Relaxed structures from a DFT study of the reaction Cl* + H* → HCl(g) (recombinative desorption) at an adatom and the nearest rest atom (Ge-Cl and Ge-H) on otherwise clean Si(111)-2×2 with adatoms

They can include metastable forms and reference structures, such as a clean host or a free molecule. Learned potentials proposed many of the starting structures, and made any amorphous part.

A slab (ClGe2H13Si97), relaxed in r2SCAN+rVV10 with the first 36 atoms held:
113
Lattice="13.3149 0 0 6.6575 11.5311 0 0 0 27.5" pbc="T T F"
H 0 0 6
H 6.657 0 6
H 3.329 1.922 6
H 9.986 1.922 6
H 6.658 3.844 6
H 13.315 3.844 6
H 3.329 5.766 6
H 9.986 5.766 6
H 6.657 7.687 6
H 13.315 7.687 6
H 9.986 9.609 6
H 16.644 9.609 6
Si 0 0 7.49
Si 6.657 0 7.49
Si 3.329 1.922 7.49
Si 9.986 1.922 7.49
Si 6.658 3.844 7.49
Si 13.315 3.844 7.49
Si 3.329 5.766 7.49
Si 9.986 5.766 7.49
Si 6.657 7.687 7.49
Si 13.315 7.687 7.49
Si 9.986 9.609 7.49
Si 16.644 9.609 7.49
Si 2.219 0 8.275
Si 8.877 0 8.275
Si 5.548 1.922 8.275
Si 12.205 1.922 8.275
Si 2.219 3.844 8.275
Si 8.877 3.844 8.275
Si 5.548 5.766 8.275
Si 12.205 5.766 8.275
Si 8.877 7.687 8.275
Si 15.534 7.687 8.275
Si 5.548 9.609 8.275
Si 12.205 9.609 8.275
Si 2.214 0.006 10.639
Si 5.546 1.922 10.586
Si 12.208 1.922 10.636
Si 8.876 3.849 10.637
Si 15.529 3.838 10.639
Si 5.556 5.767 10.638
Si 12.207 5.767 10.586
Si 8.874 7.683 10.638
Si 15.532 7.692 10.638
Si 5.549 9.607 10.586
Si 12.213 9.608 10.638
Si 15.533 11.526 10.637
Si 4.45 0.02 11.394
Si 7.737 1.922 11.389
Si 4.45 3.824 11.393
Si 11.112 3.872 11.394
Si 14.399 5.765 11.399
Si 4.451 7.709 11.398
Si 11.108 7.666 11.398
Si 7.742 9.609 11.399
Si 17.77 11.503 11.394
Si 14.419 1.922 11.457
Si 7.769 5.766 11.457
Si 14.427 9.609 11.457
Si 4.477 0.056 13.749
Si 7.712 1.922 13.733
Si 4.478 3.787 13.748
Si 11.129 3.904 13.739
Si 17.787 11.471 13.739
Si 14.403 1.922 13.832
Si 7.777 5.777 13.833
Si 14.343 5.759 13.755
Si 11.132 7.615 13.753
Si 17.789 7.76 13.754
Si 7.686 9.616 13.754
Si 14.434 9.599 13.832
Si 9.994 1.922 14.197
Si 16.64 5.771 14.179
Si 9.983 9.603 14.18
Si 3.309 1.922 14.618
Si 6.674 3.853 14.63
Si 13.331 11.522 14.63
Si 13.308 0.007 14.672
Si 13.308 3.837 14.672
Si 9.983 5.758 14.67
Si 6.66 7.684 14.661
Si 13.318 7.692 14.661
Si 16.641 9.617 14.67
Si 9.99 1.925 16.437
Si 16.629 5.782 16.456
Si 9.973 9.601 16.456
Si 3.315 1.924 17.011
Si 6.688 3.859 17.026
Si 13.348 11.519 17.027
Si 13.208 3.952 17.079
Si 10.129 5.757 17.076
Si 13.24 7.542 17.067
Si 6.583 7.837 17.066
Si 16.786 9.623 17.077
Si 19.864 11.425 17.079
Si 9.004 0.14 17.636
Si 12.036 1.923 17.628
Si 9.002 3.708 17.636
Si 15.549 3.976 17.589
Si 5.422 5.804 17.587
Si 15.585 7.609 17.579
Si 8.928 7.77 17.578
Si 12.079 9.573 17.588
Si 8.89 11.403 17.59
Ge 5.552 1.923 17.794
Si 12.199 5.762 18.188
Si 18.857 9.614 18.189
Si 16.634 5.782 18.868
Si 9.975 9.595 18.868
Ge 9.997 1.924 19.163
H 5.537 1.923 19.33
Cl 9.958 1.926 21.351

A slab (Ge2H12Si97), relaxed in r2SCAN+rVV10 with the first 36 atoms held:
111
Lattice="13.3149 0 0 6.6575 11.5311 0 0 0 27.5" pbc="T T F"
H 0 0 6
H 6.657 0 6
H 3.329 1.922 6
H 9.986 1.922 6
H 6.658 3.844 6
H 13.315 3.844 6
H 3.329 5.766 6
H 9.986 5.766 6
H 6.657 7.687 6
H 13.315 7.687 6
H 9.986 9.609 6
H 16.644 9.609 6
Si 0 0 7.49
Si 6.657 0 7.49
Si 3.329 1.922 7.49
Si 9.986 1.922 7.49
Si 6.658 3.844 7.49
Si 13.315 3.844 7.49
Si 3.329 5.766 7.49
Si 9.986 5.766 7.49
Si 6.657 7.687 7.49
Si 13.315 7.687 7.49
Si 9.986 9.609 7.49
Si 16.644 9.609 7.49
Si 2.219 0 8.275
Si 8.877 0 8.275
Si 5.548 1.922 8.275
Si 12.205 1.922 8.275
Si 2.219 3.844 8.275
Si 8.877 3.844 8.275
Si 5.548 5.766 8.275
Si 12.205 5.766 8.275
Si 8.877 7.687 8.275
Si 15.534 7.687 8.275
Si 5.548 9.609 8.275
Si 12.205 9.609 8.275
Si 2.217 0.006 10.636
Si 8.874 0 10.637
Si 5.551 1.922 10.589
Si 12.211 1.922 10.638
Si 2.219 3.841 10.635
Si 8.874 3.844 10.637
Si 5.55 5.763 10.636
Si 12.205 5.762 10.59
Si 8.872 7.681 10.636
Si 15.532 7.693 10.636
Si 12.211 9.611 10.636
Si 18.86 9.612 10.59
Si 4.451 0.022 11.396
Si 1.112 1.925 11.447
Si 7.742 1.921 11.406
Si 4.451 3.818 11.399
Si 11.107 3.864 11.401
Si 7.765 5.762 11.446
Si 14.399 5.766 11.393
Si 4.452 7.71 11.395
Si 11.108 7.666 11.391
Si 7.743 9.609 11.392
Si 14.426 9.612 11.447
Si 17.765 11.512 11.401
Si 4.477 3.784 13.747
Si 14.367 5.764 13.743
Si 11.132 7.627 13.746
Si 17.78 7.741 13.746
Si 7.695 9.609 13.748
Si 4.478 0.072 13.752
Si 1.126 1.927 13.819
Si 7.698 1.927 13.759
Si 11.127 3.89 13.755
Si 7.756 5.748 13.817
Si 14.421 9.628 13.819
Si 17.777 11.483 13.755
Si 3.333 5.759 14.214
Si 9.989 9.615 14.173
Si 9.978 1.923 14.251
Si 13.32 0.017 14.621
Si 13.323 3.837 14.632
Si 9.971 5.763 14.621
Si 6.66 7.671 14.624
Si 13.329 7.7 14.62
Si 16.633 9.609 14.634
Si 6.658 0.001 14.664
Si 3.328 1.926 14.665
Si 6.655 3.845 14.67
Si 9.981 1.929 16.531
Si 3.334 5.766 16.482
Si 9.993 9.626 16.455
Si 13.302 0.004 17.022
Si 13.332 3.847 17.035
Si 9.99 5.748 17.024
Si 6.626 7.687 17.027
Si 13.327 7.675 17.022
Si 16.642 9.615 17.036
Si 6.607 0.127 17.063
Si 3.47 1.951 17.066
Si 6.592 3.75 17.063
Si 8.921 0.128 17.643
Si 8.906 3.717 17.644
Si 2.324 3.968 17.638
Si 5.394 5.733 17.64
Si 8.944 7.816 17.6
Si 12.094 9.642 17.579
Si 8.964 11.458 17.579
Si 12.057 1.932 17.661
Si 12.207 5.763 17.669
Si 15.627 7.544 17.65
Si 18.86 9.616 17.688
Ge 5.558 1.932 18.27
Si 9.997 9.632 18.884
Si 3.337 5.754 19.068
Ge 9.965 1.924 19.205

A slab (Ge2H12Si97), relaxed in r2SCAN+rVV10 with the first 36 atoms held:
111
Lattice="13.3149 0 0 6.6575 11.5311 0 0 0 27.5" pbc="T T F"
H 0 0 6
H 6.657 0 6
H 3.329 1.922 6
H 9.986 1.922 6
H 6.658 3.844 6
H 13.315 3.844 6
H 3.329 5.766 6
H 9.986 5.766 6
H 6.657 7.687 6
H 13.315 7.687 6
H 9.986 9.609 6
H 16.644 9.609 6
Si 0 0 7.49
Si 6.657 0 7.49
Si 3.329 1.922 7.49
Si 9.986 1.922 7.49
Si 6.658 3.844 7.49
Si 13.315 3.844 7.49
Si 3.329 5.766 7.49
Si 9.986 5.766 7.49
Si 6.657 7.687 7.49
Si 13.315 7.687 7.49
Si 9.986 9.609 7.49
Si 16.644 9.609 7.49
Si 2.219 0 8.275
Si 8.877 0 8.275
Si 5.548 1.922 8.275
Si 12.205 1.922 8.275
Si 2.219 3.844 8.275
Si 8.877 3.844 8.275
Si 5.548 5.766 8.275
Si 12.205 5.766 8.275
Si 8.877 7.687 8.275
Si 15.534 7.687 8.275
Si 5.548 9.609 8.275
Si 12.205 9.609 8.275
Si 2.215 0.007 10.636
Si 5.55 1.922 10.59
Si 12.213 1.922 10.638
Si 2.215 3.837 10.636
Si 8.873 3.85 10.637
Si 5.556 5.765 10.636
Si 12.204 5.764 10.59
Si 8.873 7.681 10.636
Si 15.53 7.694 10.636
Si 12.213 9.61 10.636
Si 18.862 9.611 10.59
Si 15.53 11.525 10.637
Si 4.45 0.021 11.392
Si 7.746 1.922 11.398
Si 4.45 3.823 11.392
Si 11.106 3.862 11.398
Si 14.401 5.766 11.392
Si 4.45 7.708 11.392
Si 11.108 7.667 11.391
Si 7.743 9.609 11.392
Si 17.764 11.513 11.398
Si 1.11 1.922 11.46
Si 7.767 5.766 11.459
Si 14.424 9.609 11.46
Si 4.475 0.067 13.744
Si 4.475 3.777 13.743
Si 14.348 5.767 13.743
Si 11.136 7.622 13.743
Si 4.477 7.753 13.743
Si 7.69 9.609 13.743
Si 1.11 1.923 13.835
Si 7.693 1.923 13.754
Si 11.132 3.908 13.754
Si 7.766 5.767 13.835
Si 14.424 9.61 13.835
Si 17.79 11.467 13.753
Si 9.986 1.921 14.197
Si 3.329 5.765 14.167
Si 9.986 9.609 14.167
Si 0.005 0.006 14.653
Si 3.322 1.922 14.654
Si 13.32 3.84 14.653
Si 6.658 3.852 14.653
Si 9.979 5.769 14.653
Si 6.661 7.682 14.654
Si 13.319 7.694 14.654
Si 16.637 9.607 14.653
Si 13.316 11.525 14.653
Si 16.64 5.773 16.44
Si 9.984 9.615 16.44
Si 9.985 1.929 16.483
Si 6.587 0.107 17.052
Si 3.46 1.926 17.053
Si 6.585 3.742 17.051
Si 13.243 3.977 17.055
Si 10.135 5.782 17.054
Si 13.238 7.554 17.055
Si 6.582 7.826 17.056
Si 16.792 9.601 17.054
Si 6.584 11.403 17.054
Si 8.925 0.074 17.546
Si 8.923 3.778 17.545
Si 12.115 1.924 17.552
Si 15.587 3.943 17.56
Si 5.436 5.779 17.56
Si 15.585 7.592 17.566
Si 8.929 7.791 17.566
Si 12.094 9.601 17.56
Si 8.928 11.439 17.56
Si 12.203 5.765 18.174
Si 18.861 9.614 18.174
Ge 5.551 1.924 18.269
Si 3.329 5.767 18.841
Si 9.985 9.613 18.841
Ge 9.984 1.924 18.974
